Relaxed surfaces of Ti3NiO (Cmcm)

Miller indices refer to the conventional cell with roughly a = 3.0 Å, b = 10.2 Å, c = 8.2 Å. A slab's termination, or an adsorbate's site, needn't be the most stable one. Unless it was free, the lattice is the bulk crystal's, which may come from another functional.

A (130) slab (10 Ni, 10 O and 30 Ti atoms), relaxed in r2SCAN:
50
Lattice="6.8497 0 0 0 8.1142 0 0 0 24.9274" pbc="T T F"
Ni 1.828 6.086 7.62
Ti 4.321 6.086 7.697
O 4.802 0.022 7.772
O 4.802 4.035 7.772
Ti 6.823 4.484 7.812
Ti 6.823 7.687 7.812
Ti 2.801 0.491 8.236
Ti 2.801 3.566 8.236
Ti 5.172 2.029 8.339
Ni 0.856 2.029 8.517
Ni 6.739 6.086 9.551
Ti 2.446 6.086 9.832
Ti 4.819 4.476 9.954
Ti 4.819 7.696 9.954
O 2.802 0.019 10.246
O 2.802 4.038 10.246
Ti 0.778 0.423 10.42
Ti 0.778 3.634 10.42
Ni 5.833 2.029 10.646
Ti 3.295 2.029 10.653
Ni 4.777 6.086 11.789
Ti 0.352 6.086 12.099
Ti 2.827 4.558 12.281
Ti 2.827 7.613 12.281
O 0.765 0 12.464
O 0.765 4.057 12.464
Ti 5.552 0.501 12.647
Ti 5.552 3.556 12.647
Ti 1.178 2.029 12.828
Ni 3.602 2.029 13.138
Ni 2.547 6.086 14.281
Ti 5.084 6.086 14.275
Ti 0.752 4.48 14.508
Ti 0.752 7.692 14.508
O 5.577 4.076 14.681
O 5.577 8.095 14.681
Ti 3.561 0.419 14.973
Ti 3.561 3.639 14.973
Ti 5.934 2.029 15.095
Ni 1.641 2.029 15.376
Ni 0.674 6.086 16.41
Ti 3.208 6.086 16.589
Ti 5.579 4.548 16.692
Ti 5.579 7.623 16.692
Ti 1.557 0.427 17.116
Ti 1.557 3.63 17.116
Ti 4.059 2.029 17.23
O 3.577 4.079 17.155
O 3.577 8.092 17.155
Ni 6.552 2.029 17.308

A (010) slab (12 Ni, 12 O and 36 Ti atoms), relaxed in r2SCAN:
60
Lattice="6.0867 0 0 0 8.1142 0 0 0 30.0204" pbc="T T F"
O 0.042 4.191 7.522
O 0.042 7.98 7.522
Ti 0.061 6.086 7.875
Ti 4.621 0.416 8.635
Ti 4.621 3.641 8.635
Ti 3.057 6.086 8.561
Ti 1.485 0.472 8.702
Ti 1.485 3.585 8.702
Ni 3.138 2.029 9.71
Ni 5.977 2.029 9.856
Ni 1.272 6.086 9.983
Ni 4.826 6.086 9.962
Ti 3.036 4.54 11.03
Ti 3.036 7.631 11.03
Ti 0.012 4.404 11.137
Ti 0.012 7.767 11.137
Ti 1.569 2.029 11.813
Ti 4.519 2.029 11.894
O 1.538 0.006 12.47
O 4.551 0.005 12.46
O 1.538 4.052 12.47
O 4.551 4.052 12.46
Ti 4.582 6.086 12.978
Ti 1.509 6.086 13.052
Ti 0.007 0.494 13.84
Ti 3.041 0.451 13.797
Ti 0.007 3.563 13.84
Ti 3.041 3.607 13.797
Ni 1.605 2.029 15.03
Ni 4.479 2.029 15.025
Ni 3.129 6.086 14.996
Ni 6.003 6.086 14.99
Ti 4.568 4.508 16.223
Ti 1.515 4.551 16.18
Ti 1.515 7.62 16.18
Ti 4.568 7.664 16.223
Ti 0.013 2.029 16.969
Ti 3.027 2.029 17.042
O 3.057 4.063 17.56
O 6.07 4.063 17.55
O 3.057 8.109 17.56
O 6.07 8.109 17.55
Ti 3.09 6.086 18.126
Ti 6.039 6.086 18.208
Ti 1.51 0.347 18.883
Ti 1.51 3.71 18.883
Ti 4.572 0.483 18.99
Ti 4.572 3.574 18.99
Ni 0.25 2.029 20.037
Ni 2.783 2.029 20.059
Ni 1.631 6.086 20.164
Ni 4.47 6.086 20.311
Ti 0.037 4.529 21.318
Ti 0.037 7.642 21.318
Ti 2.988 4.473 21.385
Ti 2.988 7.698 21.385
Ti 4.552 2.029 21.459
Ti 1.46 2.029 22.146
O 1.479 0.134 22.498
O 1.479 3.923 22.498

A (131) slab (10 Ni, 10 O and 30 Ti atoms), relaxed in r2SCAN with the first 19 atoms held:
50
Lattice="6.8497 0 0 2.0283 8.4255 0 0 0 25.0475" pbc="T T F"
Ti 8.043 7.832 10.787
Ti 0.772 1.963 10.874
O 5.586 1.463 10.965
Ni 2.659 3.572 10.956
Ni 3.692 7.78 10.973
Ti 3.552 0.963 11.055
Ti 5.158 3.52 11.142
Ti 7.621 4.99 11.72
O 5.586 5.37 12.057
Ti 3.552 5.751 12.394
Ti 6.015 7.221 12.972
O 3.558 0.852 13.15
Ti 5.593 1.352 13.059
Ni 7.481 2.961 13.142
Ti 1.523 0.352 13.241
Ni 8.514 7.169 13.158
Ti 3.13 2.909 13.327
Ti 5.593 4.379 13.905
O 3.558 4.759 14.242
Ti 4.66 6.113 7.615
O 2.837 6.824 7.718
Ti 7.684 6.96 8.119
O 0.769 2.123 8.649
Ti 1.212 0.073 8.739
Ni 5.755 8.386 8.721
Ti 2.805 2.578 8.786
Ti 5.579 1.553 8.919
Ni 4.68 4.108 8.86
Ti 7.125 4.107 9.013
Ti 2.777 5.637 9.525
O 7.595 5.979 9.891
Ti 5.562 6.359 10.179
Ti 1.531 5.133 14.557
Ti 3.95 6.609 15.123
O 1.558 0.251 15.297
Ti 3.625 0.746 15.298
Ni 5.558 2.394 15.251
Ni 6.451 6.493 15.396
Ti 8.39 8.152 15.423
Ti 1.144 2.315 15.634
Ti 3.572 3.729 16.092
O 1.569 4.171 16.477
Ti 6.4 4.524 16.725
Ti 1.999 6.014 17.21
Ti 1.479 0.049 17.309
Ni 4.492 5.957 17.289
Ti 5.686 1.499 17.384
Ti 6.372 7.499 17.517
Ni 3.309 1.544 17.573
O 8.398 7.963 17.691

A (011) slab (8 Ni, 8 O and 24 Ti atoms), relaxed in r2SCAN with the first 15 atoms held:
40
Lattice="3.0434 0 0 0 13.0445 0 0 0 27.4277" pbc="T T F"
Ti 1.522 1.593 12
O 0 2.95 12.494
Ni 0 6.201 12.486
O 1.522 9.472 12.494
Ni 0 12.743 12.502
Ti 1.522 4.306 12.987
Ti 1.522 7.76 13.724
Ti 0 10.259 13.703
Ti 0 2.138 14.44
Ti 1.522 12.683 14.461
Ti 0 5.592 15.177
O 0 0.426 15.67
Ni 1.522 3.697 15.678
O 1.522 6.948 15.67
Ni 1.522 10.199 15.662
Ti 0 2.506 7.606
Ti 1.522 4.757 8.132
Ti 0 7.247 8.25
Ti 0 10.579 8.947
O 1.522 11.952 9.235
Ni 1.522 2.223 9.337
Ni 1.522 8.74 9.311
O 0 5.519 9.35
Ti 0 0.213 9.795
Ti 0 3.802 10.545
Ti 1.522 6.272 10.561
Ti 0 8.674 11.317
Ti 1.522 11.176 11.254
Ti 0 8.322 16.205
Ti 1.522 1.249 16.866
Ti 0 11.779 16.928
Ti 0 3.638 17.561
Ti 1.522 6.044 17.649
Ti 1.522 9.713 18.348
Ni 0 7.745 18.58
O 1.522 4.397 18.769
Ni 0 1.18 18.876
O 0 10.987 18.978
Ti 1.522 12.376 19.232
Ti 1.522 2.71 19.736
